Relaxed crystal structures

Sr2Pb2CePrCu3O10 (Cm), relaxed in r2SCAN+U:
{"group": "Cm", "cell": {"a": 37.38, "b": 3.85, "c": 3.878, "beta": 95.27}, "sites": [["Sr", "2a", 0, 0, 0], ["Sr", "2a", 0.2363, 0, 0.2702], ["Pb", "2a", 0.5704, 0, 0.5946], ["Pb", "2a", 0.6652, 0, 0.6754], ["Ce", "2a", 0.9034, 0, 0.9162], ["Pr", "2a", 0.3316, 0, 0.3527], ["Cu", "2a", 0.1175, 0, 0.1345], ["Cu", "2a", 0.4523, 0, 0.4592], ["Cu", "2a", 0.7831, 0, 0.81], ["O", "2a", 0.0685, 0, 0.9818], ["O", "2a", 0.1662, 0, 0.2875], ["O", "2a", 0.2886, 0, 0.8146], ["O", "2a", 0.3714, 0, 0.8879], ["O", "2a", 0.4466, 0, 0.9543], ["O", "2a", 0.5123, 0, 0.5104], ["O", "2a", 0.7225, 0, 0.7576], ["O", "2a", 0.7882, 0, 0.3144], ["O", "2a", 0.8715, 0, 0.388], ["O", "2a", 0.9464, 0, 0.4544]]}

Pb3Cu2O4 (Im-3m), relaxed in r2SCAN+U:
{"group": "Im-3m", "cell": {"a": 9.718}, "sites": [["Pb", "12e", 0.2734, 0, 0], ["Cu", "8c", 0.25, 0.25, 0.25], ["O", "16f", 0.1423, 0.1423, 0.1423]]}

Pb3Cu2O4 (P4/mnc), relaxed in r2SCAN+U:
{"group": "P4/mnc", "cell": {"a": 7.905, "c": 11.01}, "sites": [["Pb", "4e", 0, 0, 0.2374], ["Pb", "8h", 0.1873, 0.2818, 0], ["Cu", "8g", 0.1194, 0.6194, 0.25], ["O", "16i", 0.0437, 0.7524, 0.1244]]}

SrPbCu4O4 (P2/c), relaxed in r2SCAN+U:
{"group": "P2/c", "cell": {"a": 8.113, "b": 8.039, "c": 6.252, "beta": 131.66}, "sites": [["Pb", "2e", 0, 0.3707, 0.25], ["Sr", "2f", 0.5, 0.8728, 0.25], ["Cu", "2a", 0, 0, 0], ["Cu", "2b", 0.5, 0.5, 0], ["Cu", "4g", 0.2493, 0.2512, 0.0042], ["O", "4g", 0.2012, 0.165, 0.2338], ["O", "4g", 0.7024, 0.6691, 0.225]]}

SrPbCu4O4 (P21/c), relaxed in r2SCAN+U:
{"group": "P2_1/c", "cell": {"a": 6.196, "b": 16.212, "c": 6.169, "beta": 96.32}, "sites": [["Sr", "4e", 0.4499, 0.067, 0.2184], ["Pb", "4e", 0.0587, 0.684, 0.3017], ["Cu", "2a", 0, 0, 0], ["Cu", "2c", 0, 0, 0.5], ["Cu", "4e", 0.2078, 0.1315, 0.7051], ["Cu", "4e", 0.2828, 0.6192, 0.7804], ["Cu", "4e", 0.4611, 0.248, 0.4698], ["O", "4e", 0.1415, 0.0936, 0.4223], ["O", "4e", 0.2421, 0.5683, 0.5086], ["O", "4e", 0.2617, 0.1678, 0.9869], ["O", "4e", 0.3366, 0.6646, 0.0529]]}

SrPbCu4O4 (P21/c), relaxed in r2SCANh:
{"group": "P2_1/c", "cell": {"a": 6.192, "b": 16.326, "c": 6.118, "beta": 95.87}, "sites": [["Sr", "4e", 0.4485, 0.0679, 0.2185], ["Pb", "4e", 0.0591, 0.683, 0.2986], ["Cu", "2a", 0, 0, 0], ["Cu", "2c", 0, 0, 0.5], ["Cu", "4e", 0.2077, 0.1321, 0.7072], ["Cu", "4e", 0.2838, 0.6182, 0.7781], ["Cu", "4e", 0.4639, 0.2477, 0.4717], ["O", "4e", 0.1385, 0.0934, 0.4272], ["O", "4e", 0.2395, 0.5672, 0.5083], ["O", "4e", 0.2672, 0.1691, 0.9865], ["O", "4e", 0.3392, 0.664, 0.0485]]}

Pb8Cu2O9 (P1), relaxed in r2SCAN+U:
{"group": "P1", "cell": {"a": 5.681, "b": 5.679, "c": 12.462, "alpha": 83.39, "beta": 83.12, "gamma": 90.68}, "sites": [["Pb", "1a", 0.238, 0.189, 0.105], ["Pb", "1a", 0.787, 0.7077, 0.0393], ["Pb", "1a", 0.2663, 0.6635, 0.2917], ["Pb", "1a", 0.7558, 0.0561, 0.3122], ["Pb", "1a", 0.2502, 0.9667, 0.5273], ["Pb", "1a", 0.7414, 0.5438, 0.532], ["Pb", "1a", 0.2157, 0.5171, 0.7689], ["Pb", "1a", 0.7328, 0.9242, 0.7483], ["Cu", "1a", 0.3098, 0.9, 0.9316], ["Cu", "1a", 0.6008, 0.3152, 0.9129], ["O", "1a", 0.0415, 0.7869, 0.8822], ["O", "1a", 0.5606, 0.0215, 0.9954], ["O", "1a", 0.9665, 0.8941, 0.1688], ["O", "1a", 0.4135, 0.0216, 0.2347], ["O", "1a", 0.0083, 0.7901, 0.4176], ["O", "1a", 0.5189, 0.7637, 0.4155], ["O", "1a", 0.9834, 0.723, 0.6444], ["O", "1a", 0.4757, 0.7482, 0.6418], ["O", "1a", 0.554, 0.6198, 0.8564]]}

Pb4Cu2O5 (C2/c), relaxed in r2SCAN+U:
{"group": "C2/c", "cell": {"a": 27.886, "b": 5.076, "c": 5.759, "beta": 92.62}, "sites": [["Pb", "8f", 0.0506, 0.2296, 0.0282], ["Pb", "8f", 0.1525, 0.2256, 0.5451], ["Cu", "8f", 0.2476, 0.3396, 0.2134], ["O", "4e", 0, 0.9811, 0.25], ["O", "8f", 0.1012, 0.0016, 0.303], ["O", "8f", 0.2014, 0.0793, 0.2454]]}

Sr3PbCu8O8 (P-1), relaxed in r2SCAN+U:
{"group": "P-1", "cell": {"a": 7.737, "b": 7.733, "c": 9.837, "alpha": 90.47, "beta": 89.62, "gamma": 89.87}, "sites": [["Pb", "2i", 0.1365, 0.1293, 0.3814], ["Sr", "2i", 0.6154, 0.625, 0.3749], ["Sr", "2i", 0.3676, 0.8769, 0.1262], ["Sr", "2i", 0.8782, 0.3716, 0.1278], ["Cu", "1a", 0, 0, 0], ["Cu", "1e", 0.5, 0.5, 0], ["Cu", "1f", 0.5, 0, 0.5], ["Cu", "1g", 0, 0.5, 0.5], ["Cu", "2i", 0.2541, 0.2504, -0.0046], ["Cu", "2i", 0.245, 0.7498, 0.5042], ["Cu", "2i", 0.4982, 0.2502, 0.2454], ["Cu", "2i", -0.0085, 0.7483, 0.2492], ["Cu", "2i", 0.7443, -0.0014, 0.2484], ["Cu", "2i", 0.2456, 0.4987, 0.2485], ["O", "2i", 0.1269, 0.1294, 0.1224], ["O", "2i", 0.6147, 0.6292, 0.1291], ["O", "2i", 0.3556, 0.8891, 0.3779], ["O", "2i", 0.8506, 0.4025, 0.3741], ["O", "2i", 0.3659, 0.3673, 0.3739], ["O", "2i", 0.8443, 0.8545, 0.3737], ["O", "2i", 0.6322, 0.1309, 0.1206], ["O", "2i", 0.1277, 0.6302, 0.1233]]}

SrPbCu4O4 (P-1), relaxed in r2SCAN+U:
{"group": "P-1", "cell": {"a": 5.553, "b": 5.816, "c": 9.322, "alpha": 90.14, "beta": 89.75, "gamma": 90.21}, "sites": [["Pb", "2i", 0.9915, 0.2399, 0.3854], ["Sr", "2i", 0.4971, 0.2322, 0.133], ["Cu", "1a", 0, 0, 0], ["Cu", "1c", 0, 0.5, 0], ["Cu", "1f", 0.5, 0, 0.5], ["Cu", "1h", 0.5, 0.5, 0.5], ["Cu", "2i", 0.2452, 0.7252, 0.2434], ["Cu", "2i", 0.7487, 0.7231, 0.2434], ["O", "2i", 0.0143, 0.2506, 0.1223], ["O", "2i", -0.0045, 0.6262, 0.3616], ["O", "2i", 0.4991, 0.8051, 0.1259], ["O", "2i", 0.3983, 0.2484, 0.3911]]}

SrPbCu4O4 (P-1), relaxed in r2SCAN+U:
{"group": "P-1", "cell": {"a": 11.121, "b": 5.727, "c": 9.468, "alpha": 90.21, "beta": 88.89, "gamma": 89.09}, "sites": [["Pb", "2i", 0.1104, 0.5143, 0.8602], ["Pb", "2i", 0.138, -0.0085, 0.6273], ["Sr", "2i", 0.3637, 0.5189, 0.1173], ["Sr", "2i", 0.3827, -0.0071, 0.3721], ["Cu", "1a", 0, 0, 0], ["Cu", "1d", 0.5, 0, 0], ["Cu", "1g", 0, 0.5, 0.5], ["Cu", "1h", 0.5, 0.5, 0.5], ["Cu", "2i", 0.2452, 0.0379, 0.0021], ["Cu", "2i", 0.2472, 0.4858, 0.4955], ["Cu", "2i", 0.1264, 0.2641, 0.2665], ["Cu", "2i", 0.1253, 0.7624, 0.2669], ["Cu", "2i", 0.3781, 0.2632, 0.7535], ["Cu", "2i", 0.3786, 0.7575, 0.7534], ["O", "2i", 0.12, 0.1284, 0.8884], ["O", "2i", 0.1221, 0.3879, 0.6155], ["O", "2i", 0.3685, 0.9662, 0.1201], ["O", "2i", 0.376, 0.5481, 0.377], ["O", "2i", 0.0996, 0.5125, 0.145], ["O", "2i", 0.1618, 0.0135, 0.3806], ["O", "2i", 0.4129, 0.5107, 0.8686], ["O", "2i", 0.3551, 0.0098, 0.6332]]}

SrPb3Cu8O8 (P-1), relaxed in r2SCAN+U:
{"group": "P-1", "cell": {"a": 11.692, "b": 5.758, "c": 9.027, "alpha": 89.92, "beta": 89.81, "gamma": 89.69}, "sites": [["Pb", "2i", 0.1175, 0.5098, 0.8672], ["Pb", "2i", 0.1229, 0.9972, 0.6242], ["Sr", "2i", 0.3769, 0.5148, 0.1274], ["Pb", "2i", 0.3787, 1.0032, 0.3829], ["Cu", "1a", 0, 0, 0], ["Cu", "1d", 0.5, 0, 0], ["Cu", "1g", 0, 0.5, 0.5], ["Cu", "1h", 0.5, 0.5, 0.5], ["Cu", "2i", 0.2457, 0.0306, 0.0042], ["Cu", "2i", 0.249, 0.5012, 0.5014], ["Cu", "2i", 0.1309, 0.2554, 0.2532], ["Cu", "2i", 0.1292, 0.7582, 0.2539], ["Cu", "2i", 0.3673, 0.25, 0.7574], ["Cu", "2i", 0.3662, 0.7488, 0.7566], ["O", "2i", 0.1206, 0.1209, 0.891], ["O", "2i", 0.1234, 0.388, 0.6072], ["O", "2i", 0.3709, 0.9542, 0.1172], ["O", "2i", 0.3739, 0.6119, 0.3953], ["O", "2i", 0.0789, 0.5066, 0.1435], ["O", "2i", 0.1847, 0.0063, 0.3637], ["O", "2i", 0.4179, 0.4998, 0.8649], ["O", "2i", 0.3131, 0.0005, 0.6476]]}
